Relaxed crystal structures

CdAlSbTe (Pca21), relaxed in r2SCAN+rVV10:
{"group": "Pca2_1", "cell": {"a": 7.708, "b": 8.966, "c": 7.309}, "sites": [["Al", "4a", 0.0836, 0.1154, 0], ["Cd", "4a", 0.0808, 0.6491, 0.0116], ["Sb", "4a", 0.0971, 0.111, 0.3646], ["Te", "4a", 0.0664, 0.6307, 0.3998]]}
